Relaxed structures: Pnma Li3PO4(100) on Pnma LaBO3(011)

2 cells of Li3PO4(100) on 1 of LaBO3(011), with [010] along [100]; the film is strained by −0.6% and −4.2% in the plane and +2.2% along its normal. The learned potential PET-MAD placed the film on the substrate, for up to three pairs of terminations. DFT then relaxed up to 6 Å on each side of the interface, with the rest of the substrate held and the rest of the film rigid, and the same atoms of each slab alone.

The interface (20 B, 20 La, 48 Li, 124 O and 16 P atoms), relaxed in r2SCAN+rVV10:
228
Lattice="5.8061 0 0 0 9.6911 0 0 0 56" pbc="T T F"
O 0.727 4.837 7.332
O 2.171 9.682 7.332
La 1.467 2.445 7.506
La 1.441 7.288 7.507
O 5.331 1.282 8.071
O 3.381 3.667 8.103
O 3.382 6.127 8.07
O 5.33 8.512 8.101
B 5.327 0.061 8.69
B 0.54 4.844 8.677
B 3.384 4.907 8.691
B 2.359 9.689 8.677
O 2.374 1.191 9.38
O 0.569 3.669 9.415
O 0.53 6.037 9.381
O 2.335 8.514 9.414
O 5.257 0.079 10.088
O 3.453 4.925 10.088
La 4.335 2.51 10.178
La 4.377 7.358 10.177
La 1.395 0.188 11.612
La 1.51 5.034 11.614
O 2.369 2.578 11.75
O 0.535 7.423 11.751
O 5.233 3.931 12.305
O 3.476 8.776 12.305
O 5.295 1.551 12.385
O 3.414 6.396 12.385
B 5.318 2.768 13.026
B 3.391 7.614 13.026
B 2.415 2.611 13.124
B 0.488 7.457 13.124
O 2.33 1.448 13.845
O 2.392 3.829 13.764
O 0.573 6.294 13.845
O 0.511 8.674 13.764
O 5.295 2.801 14.402
O 3.414 7.647 14.402
La 4.394 0.348 14.527
La 4.315 5.194 14.527
La 1.412 2.878 15.964
La 1.491 7.724 15.964
O 0.511 0.425 16.089
O 2.392 5.271 16.089
O 3.476 1.778 16.646
O 5.233 6.623 16.646
O 5.295 4.243 16.726
O 3.414 9.089 16.726
B 3.391 0.615 17.367
B 5.318 5.461 17.367
B 0.488 0.458 17.465
B 2.415 5.304 17.465
O 0.511 1.676 18.105
O 2.392 6.521 18.105
O 2.33 4.141 18.186
O 0.573 8.987 18.186
O 3.414 0.648 18.743
O 5.295 5.494 18.743
La 4.394 3.041 18.868
La 4.315 7.886 18.868
La 1.491 0.725 20.305
La 1.412 5.571 20.305
O 0.511 3.118 20.43
O 2.392 7.963 20.43
O 3.476 4.471 20.987
O 5.233 9.316 20.987
O 3.414 2.091 21.067
O 5.295 6.936 21.067
B 3.391 3.308 21.708
B 5.318 8.153 21.708
B 0.488 3.151 21.806
B 2.415 7.996 21.806
O 0.511 4.368 22.447
O 2.392 9.214 22.447
O 0.573 1.988 22.527
O 2.33 6.834 22.527
O 3.43 3.347 23.082
O 5.276 8.187 23.082
La 4.311 0.887 23.201
La 4.4 5.729 23.21
La 1.436 8.226 24.649
O 2.362 1.018 24.704
La 1.455 3.411 24.656
O 0.539 5.852 24.731
O 5.225 2.229 25.385
O 3.481 7.069 25.404
O 5.307 9.568 25.435
O 3.397 4.718 25.463
B 2.396 0.996 26.08
B 5.273 1.068 26.115
B 0.5 5.843 26.125
B 3.46 5.91 26.141
O 0.483 4.635 26.745
O 2.393 9.481 26.718
O 2.354 2.168 26.783
O 0.535 7.047 26.772
La 4.31 3.442 27.385
La 4.412 8.307 27.375
O 5.107 1.083 27.485
O 3.681 5.93 27.506
Li 2.247 0.742 28.468
Li 0.09 5.703 29.026
Li 2.901 5.788 29.232
Li 5.661 0.968 29.301
O 2.727 8.615 29.344
O 0.109 3.762 29.397
O 2.683 3.846 29.352
O 0.171 8.698 29.373
O 1.452 1.724 29.943
P 1.428 3.259 30.048
O 1.405 6.598 30.026
P 1.443 8.138 30.068
Li 4.314 3.937 30.482
O 4.365 5.878 30.514
Li 4.283 8.855 30.463
O 4.344 1.05 30.582
O 1.447 3.714 31.523
O 1.466 8.632 31.525
Li 1.487 0.952 31.72
Li 1.436 5.759 31.739
P 4.359 1.507 32.038
P 4.358 6.345 31.984
O 4.363 7.884 32.043
O 4.347 3.048 32.1
O 3.097 5.824 32.714
O 5.603 5.815 32.731
O 3.112 0.972 32.777
O 5.626 0.99 32.76
Li 0.03 3.862 32.839
Li 2.863 3.872 32.838
Li 0.034 8.731 32.829
Li 2.884 8.721 32.837
Li 2.905 1.447 34.612
Li 5.797 1.451 34.617
Li 2.905 6.292 34.612
Li 5.797 6.296 34.617
O 0.203 3.393 34.682
O 2.7 3.41 34.677
O 0.203 8.238 34.682
O 2.7 8.256 34.677
O 1.45 0.595 35.44
P 1.451 3.902 35.433
O 1.45 5.44 35.44
P 1.451 8.748 35.433
Li 4.352 3.362 35.62
Li 4.352 8.208 35.62
O 4.35 1.4 35.885
O 4.35 6.245 35.885
O 1.447 3.38 36.878
O 1.447 8.226 36.878
Li 1.444 1.418 37.145
Li 1.444 6.264 37.145
P 4.346 0.88 37.33
O 4.348 4.187 37.325
P 4.346 5.726 37.33
O 4.348 9.033 37.325
O 3.096 1.371 38.085
O 5.593 1.392 38.082
Li 0 3.332 38.145
O 3.096 6.216 38.085
O 5.593 6.237 38.082
Li 0 8.178 38.145
Li 2.894 3.335 38.151
Li 2.894 8.18 38.151
Li 2.903 0.909 39.935
Li 5.796 0.911 39.931
Li 2.903 5.754 39.935
Li 5.796 5.756 39.931
O 0.196 3.796 39.996
O 2.693 3.811 40
O 0.196 8.641 39.996
O 2.693 8.657 40
O 1.444 1.764 40.757
P 1.445 3.303 40.752
O 1.444 6.61 40.757
P 1.445 8.148 40.752
Li 4.35 3.84 40.938
Li 4.35 8.686 40.938
O 4.349 0.959 41.203
O 4.349 5.804 41.203
O 1.449 3.824 42.196
O 1.449 8.669 42.196
Li 1.449 0.942 42.462
Li 1.449 5.787 42.462
P 4.352 1.479 42.647
O 4.354 3.018 42.644
P 4.352 6.325 42.647
O 4.354 7.863 42.644
O 3.104 0.97 43.398
O 5.601 0.986 43.403
O 3.104 5.816 43.398
O 5.601 5.832 43.403
Li 0.003 3.869 43.469
Li 2.896 3.875 43.466
Li 0.003 8.715 43.469
Li 2.896 8.72 43.466
Li 2.923 1.44 45.251
Li 5.79 1.445 45.254
O 0.199 3.397 45.298
O 2.7 3.393 45.295
Li 2.923 6.285 45.251
Li 5.79 6.29 45.254
O 0.199 8.243 45.298
O 2.7 8.238 45.295
P 1.451 3.9 46.038
P 1.451 8.745 46.038
O 1.453 0.589 46.053
O 1.453 5.435 46.053
Li 4.353 3.369 46.241
Li 4.353 8.215 46.241
O 4.355 1.382 46.521
O 4.355 6.228 46.521
O 1.45 3.376 47.489
O 1.45 8.222 47.489
Li 1.452 1.359 47.788
Li 1.452 6.204 47.788
P 4.355 0.891 47.994
O 4.355 4.183 47.982
P 4.355 5.737 47.994
O 4.355 9.028 47.982
Li 2.919 3.255 48.622
Li 5.788 3.253 48.622
Li 2.919 8.1 48.622
Li 5.788 8.099 48.622
O 3.093 1.383 48.71
O 5.618 1.382 48.709
O 3.093 6.228 48.71
O 5.618 6.228 48.709

The strained slab of Pnma Li3PO4(100) alone (48 Li, 64 O and 16 P atoms), relaxed in r2SCAN+rVV10:
128
Lattice="5.8061 0 0 0 9.6911 0 0 0 33.6" pbc="T T F"
O 0.184 3.815 7.115
O 2.706 3.815 7.116
O 0.184 8.66 7.115
O 2.705 8.66 7.116
Li 0.004 0.834 7.187
Li 2.885 0.834 7.188
Li 0.005 5.68 7.187
Li 2.885 5.68 7.188
O 1.444 1.761 7.835
P 1.445 3.318 7.83
O 1.445 6.607 7.835
P 1.444 8.163 7.83
Li 4.348 3.768 8.034
Li 4.348 8.613 8.034
O 4.348 0.966 8.333
O 4.348 5.812 8.333
O 1.444 3.8 9.306
O 1.444 8.646 9.306
Li 1.442 0.949 9.576
Li 1.442 5.794 9.576
P 4.347 1.48 9.788
O 4.348 3.018 9.779
P 4.347 6.326 9.788
O 4.348 7.863 9.779
O 3.094 0.975 10.529
O 5.597 0.972 10.532
O 3.094 5.82 10.529
O 5.597 5.818 10.532
Li 0.012 3.861 10.58
Li 2.877 3.864 10.576
Li 0.012 8.707 10.58
Li 2.877 8.71 10.576
Li 2.897 1.447 12.371
Li 5.789 1.452 12.376
O 0.195 3.393 12.44
O 2.692 3.411 12.436
Li 2.897 6.293 12.371
Li 5.789 6.297 12.376
O 0.195 8.239 12.44
O 2.692 8.257 12.436
O 1.442 0.596 13.198
P 1.442 3.903 13.192
O 1.442 5.441 13.198
P 1.442 8.748 13.192
Li 4.343 3.363 13.379
Li 4.343 8.209 13.379
O 4.342 1.401 13.644
O 4.342 6.246 13.644
O 1.438 3.381 14.636
O 1.438 8.226 14.636
Li 1.435 1.419 14.904
Li 1.435 6.264 14.904
P 4.338 0.881 15.089
O 4.34 4.188 15.084
P 4.338 5.726 15.089
O 4.34 9.033 15.084
O 3.088 1.371 15.844
O 5.584 1.392 15.841
O 3.088 6.217 15.844
O 5.584 6.238 15.841
Li 2.885 3.335 15.91
Li 5.798 3.333 15.904
Li 2.885 8.181 15.91
Li 5.798 8.178 15.904
Li 2.895 0.909 17.694
Li 5.788 0.911 17.689
Li 2.895 5.755 17.694
Li 5.788 5.757 17.689
O 0.188 3.796 17.755
O 2.685 3.812 17.759
O 0.188 8.642 17.755
O 2.685 8.657 17.759
O 1.436 1.765 18.516
P 1.436 3.303 18.511
O 1.436 6.611 18.516
P 1.436 8.149 18.511
Li 4.342 3.841 18.697
Li 4.342 8.686 18.697
O 4.34 0.959 18.961
O 4.34 5.805 18.961
O 1.441 3.824 19.955
O 1.441 8.67 19.955
Li 1.441 0.943 20.221
Li 1.441 5.788 20.221
P 4.344 1.48 20.406
O 4.345 3.018 20.402
P 4.344 6.325 20.406
O 4.345 7.864 20.402
O 3.095 0.971 21.157
O 5.593 0.987 21.162
Li 2.888 3.876 21.225
Li 5.801 3.87 21.228
O 3.095 5.816 21.157
O 5.593 5.832 21.162
Li 2.888 8.721 21.225
Li 5.801 8.715 21.228
Li 2.915 1.441 23.01
Li 5.782 1.445 23.012
Li 2.915 6.286 23.01
Li 5.782 6.291 23.012
O 0.191 3.398 23.056
O 2.692 3.393 23.053
O 0.191 8.243 23.056
O 2.692 8.239 23.053
O 1.445 0.59 23.811
P 1.443 3.901 23.797
O 1.445 5.436 23.811
P 1.443 8.746 23.797
Li 4.344 3.37 24
Li 4.344 8.215 24
O 4.347 1.383 24.28
O 4.347 6.228 24.28
O 1.442 3.377 25.248
O 1.442 8.223 25.248
Li 1.444 1.359 25.547
Li 1.444 6.205 25.547
O 4.346 4.183 25.741
O 4.346 9.029 25.741
P 4.347 0.892 25.752
P 4.347 5.737 25.752
Li 2.911 3.255 26.381
Li 5.779 3.254 26.381
Li 2.911 8.101 26.381
Li 5.779 8.1 26.381
O 3.085 1.383 26.468
O 5.609 1.383 26.468
O 3.085 6.229 26.468
O 5.609 6.229 26.468
